Relaxed structures from a DFT study of interstitial H in amorphous In-Ga-Zn oxide (In:Ga:Zn = 1:4:1)

They can include metastable forms and reference structures, such as a clean host or a free molecule. Learned potentials proposed many of the starting structures, and made any amorphous part.

A periodic cell (Ga48HIn12O102Zn12, charge +1), relaxed in r2SCAN:
175
Lattice="13.0809 0 0 0 13.0809 0 0 0 13.0809" pbc="T T T"
O 5.483 1.46 0.001
O 4.338 8.419 0.051
Ga 1.211 11.062 0.228
O 9.169 1.916 0.446
O 2.129 12.642 0.586
O 12.797 1.864 0.699
O 9.318 8.518 0.667
O 1.434 7.111 0.826
O 3.325 3.765 1.087
Ga 4.907 4.704 1.155
O 4.66 11.287 1.211
O 7.917 12.854 1.176
O 9.331 5.084 1.37
Zn 6.571 11.434 1.381
In 6.793 1.735 1.544
O 6.453 3.863 1.493
O 11.88 8.449 1.498
Ga 11.305 12.146 1.468
O 12.48 5.723 1.551
O 1.897 9.925 1.635
O 12.975 11.508 1.57
Ga 4.925 7.952 1.722
O 6.739 8.24 1.791
Ga 9.878 1.998 2.176
O 4.532 6.204 2.219
Ga 10.247 9.079 2.177
Ga 1.899 0.006 2.335
Ga 10.946 5.031 2.263
Ga 0.323 7.285 2.294
O 10.278 10.872 2.349
Ga 12.866 2.325 2.438
Ga 3.472 10.537 2.376
O 10.578 0.38 2.525
O 3.283 1.276 2.454
O 11.211 3.207 2.556
Zn 7.841 4.495 2.621
Ga 2.839 3.026 2.688
Zn 8.899 12.169 2.79
Zn 0.302 10.157 2.937
O 8.326 2.517 2.974
O 1.088 3.436 3.092
O 4.263 9.027 3.126
O 0.431 0.713 3.206
O 7.196 10.787 3.241
O 6.083 0.817 3.266
Ga 7.39 8.934 3.34
O 3.036 12.002 3.449
O 1.743 6.351 3.584
O 9.178 8.551 3.567
Ga 3.506 5.798 3.747
Ga 4.406 0.27 3.783
O 0.141 8.38 3.768
O 10.775 5.758 3.946
O 3.732 3.963 4.011
O 7.778 5.696 4.065
Zn 9.253 6.879 4.468
Zn 7.413 1.678 4.555
Zn 0.779 4.574 4.609
O 0.07 11.22 4.604
O 8.466 12.728 4.618
Ga 0.043 13.053 4.868
O 6.603 8.581 4.989
Ga 7.056 11.53 4.961
O 6.38 3.295 5.071
Ga 1.122 7.531 5.129
O 3.935 1.311 5.244
O 4.372 6.56 5.186
In 4.477 8.681 5.208
O 5.39 12.194 5.246
O 12.255 3.542 5.297
O 11.524 0.653 5.497
Ga 7.44 4.708 5.539
Ga 10.93 4.752 5.487
Ga 4.644 2.976 5.606
Ga 9.771 0.333 5.747
O 2.488 8.627 5.779
O 0.997 5.885 5.984
O 1.084 0.827 6.143
O 8.745 1.802 6.055
O 9.212 4.43 6.231
Ga 0.188 10.299 6.176
O 8.979 7.437 6.367
O 7.811 10.575 6.415
Ga 7.635 8.716 6.54
Ga 4.831 0.24 6.645
O 0.152 8.512 6.693
O 3.774 4.156 6.797
Ga 4.633 5.78 6.828
O 11.518 5.934 6.791
In 12.601 2.175 6.875
O 6.474 5.493 6.901
O 4.729 9.768 7.003
O 1.493 11.191 7.113
O 5.26 1.915 7.304
O 11.78 10.607 7.258
Ga 9.251 2.945 7.41
O 9.734 12.607 7.428
Ga 0.176 5.576 7.643
Ga 10.187 6.814 7.647
Ga 3.26 10.749 7.554
Zn 1.953 8.306 7.696
O 3.565 12.531 7.66
O 0.625 3.777 7.832
Ga 1.612 13.021 7.774
Ga 8.177 11.71 7.873
O 6.773 12.87 7.937
Ga 11.399 12.115 8.104
O 12.611 0.433 8.206
O 10.88 2.611 8.187
O 6.976 8.182 8.188
In 2.6 3.377 8.325
O 4.255 6.851 8.267
Zn 12.13 9.037 8.345
Ga 6.618 1.551 8.469
O 7.869 2.917 8.579
In 7.424 6.185 8.59
O 1.605 6.622 8.61
O 10.406 8.29 8.73
O 2.131 1.477 8.79
O 9.401 5.668 8.896
In 5.038 8.783 8.901
O 2.856 9.576 8.979
O 12.354 6.122 9.263
O 8.582 10.656 9.306
Ga 3.166 6.309 9.746
O 1.597 12.206 9.741
In 11.36 1.281 9.811
O 0.327 9.023 9.784
O 11.083 12.209 9.92
O 3.212 4.47 9.981
Ga 9.422 9.118 10.016
O 6.458 5.205 10.06
O 6.12 1.87 10.236
Ga 0.517 7.209 10.221
Ga 1.49 10.433 10.345
Zn 7.226 3.457 10.39
O 5.371 10.154 10.359
Ga 1.713 0.834 10.485
In 10.876 5.411 10.461
O 4.769 7.355 10.73
O 0.036 1.619 10.879
In 7.24 10.735 10.919
O 9.721 1.351 11.084
O 8.015 8.701 11.105
O 2.125 6.973 11.16
O 10.74 9.606 11.248
Ga 11.453 11.301 11.441
Ga 5.943 0.582 11.516
Ga 5.875 6.065 11.521
O 7.578 12.723 11.494
H 4.501 7.843 11.556
O 4.562 12.482 11.613
O 2.712 1.728 11.741
O 11.349 3.719 11.691
O 8.485 4.125 11.721
O 9.891 6.539 11.844
O 12.542 6.803 11.795
O 0.121 11.008 11.806
In 3.074 3.739 11.995
O 2.432 10.08 11.965
Ga 9.755 2.871 12.075
Ga 12.957 2.8 12.272
O 1.021 4.259 12.315
In 4.525 10.498 12.293
O 4.71 5.025 12.425
Ga 8.983 0.168 12.605
In 11.084 8.08 12.641
Zn 2.429 8.211 12.727
Ga 8.66 5.624 12.824
O 7.109 6.643 12.764
O 10.556 12.225 12.816
O 6.772 10.19 12.923
Zn 3.692 0.528 13.034
Ga 0.459 5.833 13.03
Ga 7.618 8.517 13.043

A periodic cell (Ga48HIn12O102Zn12, charge +1), relaxed in HSE06:
175
Lattice="13.0809 0 0 0 13.0809 0 0 0 13.0809" pbc="T T T"
O 5.493 1.425 0.006
O 4.325 8.413 0.055
Ga 1.212 11.089 0.232
O 9.202 1.9 0.426
O 2.13 12.664 0.608
O 12.787 1.898 0.673
O 9.306 8.511 0.66
O 1.406 7.126 0.831
O 3.316 3.755 1.094
Ga 4.893 4.695 1.166
O 4.666 11.268 1.191
O 7.913 12.86 1.172
O 9.327 5.082 1.378
Zn 6.578 11.421 1.366
O 6.424 3.842 1.52
O 11.845 8.418 1.499
O 12.941 11.465 1.537
Ga 11.286 12.121 1.455
In 6.773 1.722 1.556
O 12.468 5.715 1.555
O 1.907 9.959 1.64
Ga 4.916 7.947 1.723
O 6.726 8.234 1.788
Ga 9.883 1.984 2.158
O 4.52 6.199 2.224
Ga 10.225 9.069 2.171
Ga 10.94 5.014 2.273
Ga 0.286 7.287 2.287
O 10.253 10.858 2.333
Ga 1.949 0.027 2.358
Ga 12.874 2.321 2.412
Ga 3.489 10.541 2.371
O 10.578 0.366 2.506
O 3.303 1.297 2.506
O 11.213 3.191 2.553
Zn 7.835 4.481 2.622
Ga 2.837 3.04 2.71
Zn 8.895 12.171 2.785
O 8.329 2.499 2.948
Zn 0.32 10.169 2.938
O 1.082 3.423 3.098
O 4.266 9.028 3.128
O 0.443 0.705 3.182
O 7.187 10.781 3.242
O 6.094 0.819 3.281
Ga 7.372 8.931 3.337
O 3.078 12.008 3.446
O 1.743 6.336 3.6
O 9.156 8.538 3.554
Ga 4.426 0.28 3.816
Ga 3.506 5.799 3.763
O 0.149 8.38 3.756
O 3.725 3.97 4.034
O 10.765 5.739 3.954
O 7.78 5.676 4.076
Zn 9.245 6.875 4.465
Zn 7.425 1.694 4.552
Zn 0.765 4.579 4.611
O 0.086 11.235 4.599
O 8.482 12.706 4.62
Ga 0.042 13.068 4.852
O 6.59 8.586 4.987
Ga 7.068 11.525 4.96
O 6.382 3.299 5.091
Ga 1.121 7.531 5.119
O 4.372 6.559 5.204
In 4.47 8.674 5.206
O 3.953 1.31 5.276
O 12.246 3.554 5.322
O 5.416 12.208 5.264
O 11.528 0.653 5.489
Ga 10.923 4.759 5.508
Ga 4.657 2.97 5.64
Ga 7.439 4.712 5.558
Ga 9.78 0.32 5.739
O 2.49 8.615 5.769
O 8.759 1.789 6.045
O 0.968 5.9 5.988
O 1.074 0.838 6.135
O 9.208 4.418 6.245
Ga 0.206 10.318 6.169
O 8.968 7.447 6.368
O 7.805 10.569 6.419
Ga 7.618 8.713 6.538
Ga 4.857 0.238 6.666
O 0.161 8.535 6.681
O 3.789 4.149 6.83
Ga 4.634 5.779 6.843
O 11.498 5.946 6.807
In 12.602 2.179 6.874
O 6.473 5.493 6.919
O 4.714 9.755 6.999
O 1.52 11.21 7.086
O 5.298 1.906 7.31
O 11.809 10.632 7.251
Ga 9.254 2.923 7.404
O 9.741 12.588 7.414
Ga 0.162 5.59 7.648
Ga 3.268 10.758 7.558
Ga 10.173 6.841 7.651
Zn 1.953 8.308 7.688
O 3.58 12.535 7.665
O 0.614 3.793 7.833
Ga 1.633 13.034 7.752
Ga 8.187 11.701 7.872
O 6.789 12.86 7.953
Ga 11.41 12.129 8.096
O 12.611 0.448 8.199
O 10.88 2.592 8.176
O 6.949 8.173 8.178
In 2.574 3.406 8.337
O 4.24 6.851 8.278
Zn 12.141 9.053 8.326
Ga 6.636 1.535 8.487
O 7.891 2.89 8.588
In 7.414 6.196 8.601
O 1.592 6.633 8.616
O 10.411 8.32 8.719
O 2.136 1.496 8.765
O 9.389 5.716 8.912
In 5.021 8.778 8.895
O 2.856 9.585 8.971
O 12.348 6.137 9.273
O 8.579 10.66 9.314
O 1.608 12.223 9.724
In 11.365 1.28 9.802
Ga 3.146 6.316 9.756
O 0.33 9.044 9.781
O 11.103 12.211 9.91
O 3.184 4.48 9.995
Ga 9.444 9.142 10.019
O 6.468 5.207 10.066
O 6.145 1.851 10.249
Ga 0.506 7.233 10.224
Ga 1.489 10.456 10.348
Zn 7.231 3.456 10.383
O 5.38 10.113 10.369
Ga 1.706 0.854 10.453
In 10.872 5.427 10.454
O 4.755 7.333 10.745
O 0.038 1.646 10.854
In 7.237 10.716 10.918
O 9.732 1.345 11.069
O 8.044 8.709 11.105
O 2.108 6.991 11.16
O 10.76 9.608 11.258
Ga 11.468 11.307 11.434
Ga 5.963 0.563 11.522
Ga 5.864 6.047 11.528
O 7.587 12.695 11.5
H 4.487 7.819 11.566
O 4.586 12.459 11.6
O 2.716 1.737 11.709
O 11.339 3.724 11.653
O 8.477 4.107 11.74
O 12.537 6.823 11.801
O 0.14 11.05 11.791
O 9.902 6.515 11.862
In 3.059 3.741 12.005
O 2.43 10.097 11.968
Ga 9.759 2.861 12.055
Ga 12.948 2.823 12.246
O 1.015 4.275 12.318
In 4.524 10.481 12.288
O 4.708 5.002 12.434
Ga 8.989 0.163 12.6
In 11.066 8.075 12.643
O 7.114 6.635 12.748
Zn 2.417 8.221 12.733
Ga 8.661 5.61 12.828
O 10.551 12.214 12.803
O 6.768 10.17 12.912
Zn 3.686 0.513 12.981
Ga 0.445 5.847 13.03
Ga 7.615 8.505 13.034

A periodic cell (Ga48HIn12O102Zn12, charge -1), relaxed in r2SCAN:
175
Lattice="13.0809 0 0 0 13.0809 0 0 0 13.0809" pbc="T T T"
Zn 3.733 0.499 0.078
O 4.401 8.459 0.127
Ga 1.274 10.958 0.222
O 9.17 1.916 0.43
O 2.134 12.588 0.47
O 1.414 7.134 0.637
O 9.364 8.504 0.61
O 3.324 3.873 1.077
Ga 4.939 4.764 1.149
O 0.463 1.711 1.207
O 4.656 11.341 1.188
O 7.927 12.863 1.219
O 9.319 5.113 1.279
O 11.932 8.496 1.34
Zn 6.567 11.446 1.389
O 6.444 3.854 1.507
O 12.486 5.792 1.508
Ga 11.341 12.154 1.515
In 6.783 1.74 1.554
O 1.873 9.922 1.696
O 0.013 11.727 1.68
Ga 4.956 8.022 1.786
O 6.782 8.286 1.819
Ga 1.534 0.18 2.098
Ga 9.867 2.002 2.142
Ga 10.954 5.05 2.146
Ga 10.318 9.069 2.102
O 4.625 6.249 2.242
Ga 0.419 7.393 2.169
O 3.118 1.339 2.341
O 11.274 3.197 2.267
Ga 3.452 10.631 2.383
O 10.351 10.861 2.388
O 10.588 0.403 2.543
Zn 7.869 4.523 2.568
Ga 2.782 3.113 2.657
Ga 12.858 2.407 2.834
Zn 8.931 12.158 2.818
O 8.343 2.526 2.995
Zn 0.377 10.264 3.033
O 5.96 0.857 3.249
O 4.312 9.148 3.158
O 7.272 10.812 3.245
O 1.109 3.561 3.327
O 1.91 6.674 3.407
Ga 7.462 8.96 3.351
O 2.901 12.1 3.353
O 0.395 0.775 3.492
O 9.25 8.539 3.507
Ga 4.21 0.367 3.645
Ga 3.511 5.835 3.701
O 0.064 8.427 3.686
O 10.665 5.661 3.847
O 3.715 4.003 4.001
O 7.716 5.723 4.014
Zn 9.232 6.863 4.416
Zn 7.359 1.691 4.572
O 8.435 12.776 4.634
O 0.006 11.158 4.735
Ga 1.183 7.602 4.944
O 6.301 3.305 5.017
O 6.635 8.604 4.977
Ga 7.051 11.531 4.972
Ga 0.044 12.968 5.035
O 12.043 3.318 5.098
Zn 0.845 4.251 5.096
O 3.854 1.301 5.214
O 4.36 6.562 5.167
In 4.492 8.681 5.216
O 5.376 12.135 5.23
Ga 10.842 4.654 5.372
Ga 7.356 4.723 5.477
O 11.486 0.552 5.622
Ga 4.58 2.961 5.651
O 2.471 8.7 5.729
Ga 9.712 0.336 5.831
O 0.994 6.015 5.837
O 8.677 1.797 6.141
O 9.125 4.419 6.153
O 1.015 0.785 6.32
O 8.995 7.451 6.302
Ga 0.231 10.283 6.333
O 7.843 10.582 6.418
Ga 4.814 0.216 6.547
Ga 7.651 8.72 6.539
O 11.476 5.869 6.628
Ga 4.548 5.711 6.789
O 0.162 8.505 6.804
In 12.43 2.126 6.895
O 3.682 4.088 6.873
O 6.41 5.467 6.878
O 4.778 9.734 7.023
O 1.623 11.233 7.049
O 0.661 3.829 7.149
O 5.374 1.847 7.166
Ga 9.172 3.028 7.45
Ga 0.151 5.669 7.478
O 11.96 10.715 7.543
O 9.746 12.567 7.477
Ga 10.214 6.805 7.564
Zn 2.051 8.174 7.63
Ga 3.327 10.719 7.572
O 3.673 12.513 7.714
Ga 1.775 13.013 7.819
Ga 8.193 11.689 7.91
O 4.135 6.943 8.063
O 6.814 12.839 8.051
O 10.815 2.761 8.208
O 7.013 8.171 8.181
Ga 11.398 12.234 8.289
O 12.49 0.644 8.428
Ga 6.622 1.535 8.464
In 2.281 3.496 8.535
In 7.414 6.152 8.544
Zn 12.158 9.011 8.47
O 7.774 2.994 8.613
O 1.627 6.496 8.573
O 10.384 8.287 8.661
O 9.397 5.639 8.768
O 2.192 1.438 8.886
In 5.067 8.747 8.946
O 2.841 9.535 8.954
O 12.291 6.168 9.071
O 8.62 10.636 9.326
Ga 3.317 6.301 9.699
O 1.603 12.109 9.735
H 0.987 3.793 9.79
O 3.591 4.476 9.923
O 0.37 8.879 9.89
In 11.381 1.509 10.043
Ga 9.42 9.074 9.994
O 6.5 5.379 10.145
O 11.061 12.294 10.077
O 6.027 1.855 10.213
Ga 0.55 7.031 10.159
In 10.883 5.311 10.31
O 5.386 10.24 10.316
Ga 1.534 10.315 10.337
Zn 6.957 3.541 10.406
Ga 1.696 0.722 10.514
O 4.624 7.424 10.569
In 7.262 10.729 10.914
O 9.56 1.26 11.079
O 2.107 6.655 11.143
O 8.016 8.702 11.104
O 11.137 3.482 11.217
O 10.77 9.558 11.2
O 0.039 1.265 11.256
Ga 5.886 0.559 11.495
Ga 5.755 6.357 11.505
Ga 11.463 11.271 11.49
O 4.463 12.505 11.614
O 7.502 12.691 11.564
O 9.858 6.449 11.719
O 12.49 6.578 11.675
O 8.231 4.05 11.814
O 2.515 1.841 11.895
In 3.101 3.955 11.907
O 0.114 10.899 11.877
Ga 9.576 2.855 11.963
O 2.463 9.971 11.951
In 4.538 10.461 12.27
O 4.746 5.154 12.442
O 1.037 4.114 12.479
Zn 2.68 7.971 12.506
In 11.098 7.969 12.539
Ga 8.97 0.152 12.607
Ga 0.746 2.285 12.61
Ga 8.577 5.621 12.725
O 7.079 6.718 12.764
O 6.793 10.205 12.931
O 10.558 12.197 12.882
Ga 0.448 5.753 12.99
O 5.477 1.45 13.079
Ga 7.63 8.535 13.067

A periodic cell (Ga48HIn12O102Zn12, charge -1), relaxed in HSE06:
175
Lattice="13.0809 0 0 0 13.0809 0 0 0 13.0809" pbc="T T T"
Zn 3.725 0.487 0
O 4.382 8.457 0.132
Ga 1.274 10.982 0.223
O 9.231 1.898 0.417
O 2.147 12.6 0.488
O 9.355 8.494 0.608
O 1.401 7.122 0.658
O 3.311 3.863 1.079
O 0.485 1.719 1.177
Ga 4.919 4.755 1.157
O 4.667 11.312 1.172
O 7.922 12.877 1.212
O 9.318 5.106 1.297
O 11.907 8.46 1.349
Zn 6.576 11.437 1.371
O 6.414 3.836 1.527
O 12.479 5.768 1.523
Ga 11.34 12.14 1.507
In 6.755 1.729 1.566
O 1.882 9.943 1.687
O 0.004 11.709 1.657
Ga 4.947 8.019 1.783
O 6.769 8.277 1.814
Ga 1.582 0.189 2.116
Ga 9.87 1.984 2.14
Ga 10.304 9.058 2.098
Ga 10.948 5.035 2.172
O 4.609 6.247 2.24
Ga 0.405 7.365 2.186
O 11.271 3.182 2.295
O 3.113 1.361 2.395
Ga 3.463 10.632 2.371
O 10.343 10.848 2.366
O 10.587 0.385 2.533
Zn 7.856 4.508 2.569
Ga 2.773 3.131 2.674
Ga 12.878 2.398 2.781
Zn 8.932 12.152 2.807
O 8.335 2.506 2.968
Zn 0.382 10.262 3.023
O 4.307 9.144 3.156
O 7.27 10.806 3.239
O 5.956 0.862 3.261
O 1.094 3.551 3.338
Ga 7.447 8.957 3.342
O 2.929 12.107 3.339
O 1.896 6.652 3.427
O 0.388 0.768 3.462
O 9.23 8.53 3.494
Ga 4.213 0.381 3.669
Ga 3.509 5.838 3.711
O 0.075 8.425 3.68
O 10.658 5.653 3.867
O 3.707 4.013 4.011
O 7.716 5.703 4.026
Zn 9.221 6.863 4.416
Zn 7.362 1.701 4.566
O 8.451 12.754 4.63
O 0.013 11.175 4.724
O 6.299 3.305 5.044
Ga 1.173 7.6 4.953
O 6.623 8.61 4.97
Ga 7.065 11.524 4.965
Ga 0.029 12.985 5.017
Zn 0.8 4.262 5.102
O 3.874 1.295 5.246
O 12.022 3.348 5.159
O 4.362 6.564 5.173
In 4.484 8.676 5.209
O 5.404 12.145 5.242
Ga 10.827 4.678 5.413
Ga 7.346 4.727 5.495
O 11.483 0.569 5.613
Ga 4.587 2.954 5.683
O 2.477 8.681 5.722
Ga 9.718 0.325 5.82
O 0.956 6.022 5.85
O 8.685 1.787 6.122
O 9.109 4.418 6.175
O 0.994 0.781 6.316
O 8.985 7.469 6.302
Ga 0.256 10.309 6.318
O 7.836 10.575 6.418
Ga 7.629 8.719 6.534
Ga 4.856 0.209 6.568
O 11.457 5.895 6.662
Ga 4.543 5.718 6.796
O 0.174 8.536 6.785
In 12.428 2.135 6.905
O 3.691 4.09 6.887
O 6.403 5.472 6.893
O 4.772 9.714 7.018
O 1.667 11.244 7.006
O 5.38 1.846 7.191
O 0.655 3.837 7.18
Ga 9.165 3.004 7.437
Ga 0.14 5.669 7.5
O 12.006 10.752 7.538
O 9.751 12.546 7.458
Ga 10.194 6.843 7.572
Zn 2.051 8.178 7.627
Ga 3.346 10.719 7.575
O 3.7 12.508 7.717
Ga 1.815 13.015 7.779
Ga 8.196 11.683 7.901
O 6.826 12.843 8.03
O 4.112 6.944 8.065
O 10.801 2.759 8.199
O 6.988 8.159 8.169
Ga 11.401 12.248 8.286
O 12.461 0.672 8.432
Zn 12.177 9.036 8.444
Ga 6.626 1.527 8.48
In 2.285 3.503 8.536
O 7.789 2.968 8.616
In 7.396 6.16 8.555
O 1.61 6.51 8.581
O 10.398 8.326 8.654
O 2.189 1.446 8.846
O 9.38 5.702 8.792
In 5.056 8.736 8.944
O 2.843 9.547 8.95
O 12.292 6.163 9.101
O 8.607 10.64 9.326
Ga 3.301 6.313 9.706
O 1.602 12.124 9.708
H 1.022 3.774 9.816
O 3.575 4.493 9.933
O 0.374 8.9 9.882
In 11.359 1.525 10.027
Ga 9.447 9.105 9.997
O 6.516 5.358 10.148
O 11.062 12.289 10.069
O 6.056 1.834 10.229
Ga 0.542 7.054 10.168
In 10.868 5.325 10.307
O 5.396 10.203 10.325
Ga 1.534 10.335 10.336
Zn 6.989 3.526 10.409
Ga 1.653 0.747 10.46
O 4.647 7.398 10.553
In 7.26 10.709 10.915
O 9.559 1.265 11.067
O 2.102 6.691 11.141
O 8.05 8.709 11.102
O 0.024 1.295 11.23
O 11.121 3.494 11.185
O 10.785 9.562 11.219
Ga 5.92 0.536 11.503
Ga 5.753 6.324 11.501
Ga 11.476 11.279 11.484
O 4.505 12.476 11.602
O 7.526 12.663 11.566
O 9.876 6.426 11.749
O 12.494 6.606 11.693
O 8.237 4.036 11.842
O 2.504 1.844 11.855
In 3.091 3.959 11.902
O 2.462 9.99 11.947
O 0.132 10.935 11.861
Ga 9.59 2.851 11.961
In 4.54 10.44 12.267
O 4.741 5.136 12.448
O 1.038 4.126 12.476
Zn 2.648 7.992 12.531
In 11.085 7.968 12.547
Ga 8.986 0.151 12.602
Ga 0.751 2.294 12.583
Ga 8.582 5.61 12.74
O 7.087 6.71 12.744
O 6.794 10.185 12.921
O 10.565 12.194 12.874
Ga 0.432 5.756 12.998
O 5.485 1.42 13.079
Ga 7.631 8.523 13.056

A periodic cell (Ga48In12O102Zn12), relaxed in r2SCAN:
174
Lattice="13.0809 0 0 0 13.0809 0 0 0 13.0809" pbc="T T T"
Zn 3.762 0.464 0.129
O 4.403 8.458 0.116
Ga 1.266 10.925 0.212
O 9.182 1.911 0.404
O 2.135 12.549 0.433
O 9.345 8.519 0.625
O 1.454 7.083 0.738
O 3.339 3.853 1.028
O 0.383 1.616 1.111
Ga 4.942 4.769 1.109
O 4.654 11.355 1.177
O 7.94 12.855 1.196
O 9.313 5.101 1.307
O 11.914 8.467 1.392
Zn 6.573 11.443 1.375
In 6.797 1.742 1.516
O 6.449 3.868 1.477
O 12.481 5.753 1.527
Ga 11.35 12.147 1.498
O 1.873 9.896 1.688
O 0.018 11.698 1.675
Ga 4.96 8.018 1.773
O 6.783 8.262 1.821
Ga 1.543 0.112 2.07
Ga 9.868 1.986 2.12
Ga 10.297 9.071 2.123
Ga 10.941 5.038 2.18
O 4.562 6.247 2.193
Ga 0.356 7.356 2.198
O 3.138 1.288 2.263
O 11.262 3.184 2.338
Ga 3.452 10.61 2.359
O 10.353 10.862 2.378
O 10.612 0.4 2.529
Ga 2.813 3.058 2.589
Zn 7.855 4.502 2.582
Ga 12.868 2.346 2.719
Zn 8.933 12.15 2.8
O 8.339 2.506 2.96
Zn 0.395 10.243 3.039
O 1.11 3.534 3.131
O 4.296 9.129 3.145
O 5.971 0.845 3.205
O 7.257 10.811 3.24
O 2.9 12.078 3.333
Ga 7.449 8.959 3.353
O 0.443 0.774 3.454
O 9.238 8.539 3.528
Ga 4.237 0.322 3.608
O 1.765 6.41 3.554
Ga 3.509 5.812 3.681
O 0.121 8.399 3.717
O 3.758 3.965 3.913
O 10.73 5.677 3.892
O 7.764 5.692 4.035
Zn 9.254 6.861 4.429
Zn 7.394 1.642 4.53
Zn 0.802 4.611 4.647
O 8.456 12.766 4.618
O 0.02 11.196 4.714
O 6.371 3.271 5.006
O 6.625 8.607 4.982
Ga 7.049 11.542 4.969
Ga 0.075 13.015 5.02
O 3.863 1.314 5.139
O 4.401 6.569 5.099
Ga 1.116 7.564 5.074
O 12.245 3.483 5.223
In 4.488 8.699 5.211
O 5.371 12.171 5.21
Ga 10.906 4.693 5.442
Ga 4.619 2.967 5.496
Ga 7.425 4.685 5.497
O 11.526 0.638 5.589
O 2.483 8.638 5.743
Ga 9.757 0.344 5.799
O 1.006 5.926 5.975
O 8.696 1.788 6.103
O 9.189 4.395 6.186
O 1.084 0.838 6.284
O 8.991 7.447 6.317
Ga 0.187 10.289 6.295
O 7.831 10.588 6.414
Ga 4.748 0.238 6.525
Ga 7.648 8.724 6.539
O 3.743 4.124 6.707
Ga 4.61 5.757 6.729
O 11.507 5.886 6.727
O 0.154 8.494 6.727
In 12.541 2.175 6.92
O 6.447 5.454 6.861
O 4.732 9.758 7.021
O 1.539 11.219 7.107
O 5.242 1.879 7.207
Ga 9.194 2.963 7.447
O 9.764 12.575 7.447
O 11.878 10.654 7.473
Ga 0.172 5.579 7.619
Ga 10.191 6.8 7.593
Zn 2.046 8.202 7.648
Ga 3.284 10.751 7.585
O 3.588 12.546 7.678
O 0.637 3.77 7.791
Ga 8.197 11.711 7.891
Ga 1.638 13.012 7.86
O 4.128 6.899 8.049
O 6.81 12.864 7.986
O 10.832 2.634 8.195
O 6.979 8.166 8.168
Ga 11.41 12.194 8.242
In 2.612 3.319 8.27
O 12.602 0.537 8.358
Ga 6.574 1.544 8.43
Zn 12.154 8.985 8.432
O 7.77 2.968 8.579
In 7.396 6.157 8.554
O 1.604 6.574 8.631
O 10.388 8.273 8.688
O 9.375 5.638 8.8
O 2.172 1.45 8.928
In 5.03 8.739 8.932
O 2.83 9.544 8.963
O 12.306 6.136 9.186
O 8.61 10.649 9.312
Ga 3.241 6.292 9.69
O 1.632 12.104 9.762
O 3.299 4.421 9.884
O 0.343 8.905 9.871
In 11.396 1.452 9.994
Ga 9.418 9.091 9.994
O 11.091 12.284 10.035
O 6.431 5.328 10.102
O 6 1.862 10.189
Ga 0.522 7.077 10.229
O 5.37 10.221 10.311
Ga 1.523 10.31 10.348
Zn 6.999 3.517 10.388
In 10.84 5.316 10.355
O 4.583 7.385 10.54
Ga 1.762 0.682 10.566
In 7.245 10.721 10.901
O 9.574 1.237 11.052
O 8.008 8.696 11.092
O 0.065 1.291 11.169
O 11.162 3.464 11.193
O 2.08 6.646 11.198
O 10.749 9.569 11.216
Ga 5.872 0.559 11.47
Ga 5.745 6.344 11.47
Ga 11.461 11.272 11.473
O 7.489 12.689 11.543
O 4.441 12.511 11.602
O 8.27 4.051 11.779
O 9.848 6.45 11.768
O 12.497 6.642 11.761
O 2.511 1.826 11.919
Ga 9.606 2.833 11.932
In 3.105 3.906 11.927
O 0.109 10.891 11.864
O 2.45 9.941 11.954
In 4.523 10.459 12.258
O 1.008 4.112 12.394
O 4.743 5.12 12.387
Ga 8.969 0.141 12.583
Ga 0.705 2.286 12.565
Zn 2.665 7.956 12.557
In 11.072 7.987 12.568
O 7.061 6.702 12.742
Ga 8.564 5.599 12.752
O 6.779 10.195 12.923
O 10.569 12.201 12.863
Ga 0.472 5.749 13.01
O 5.482 1.453 13.056
Ga 7.62 8.526 13.054
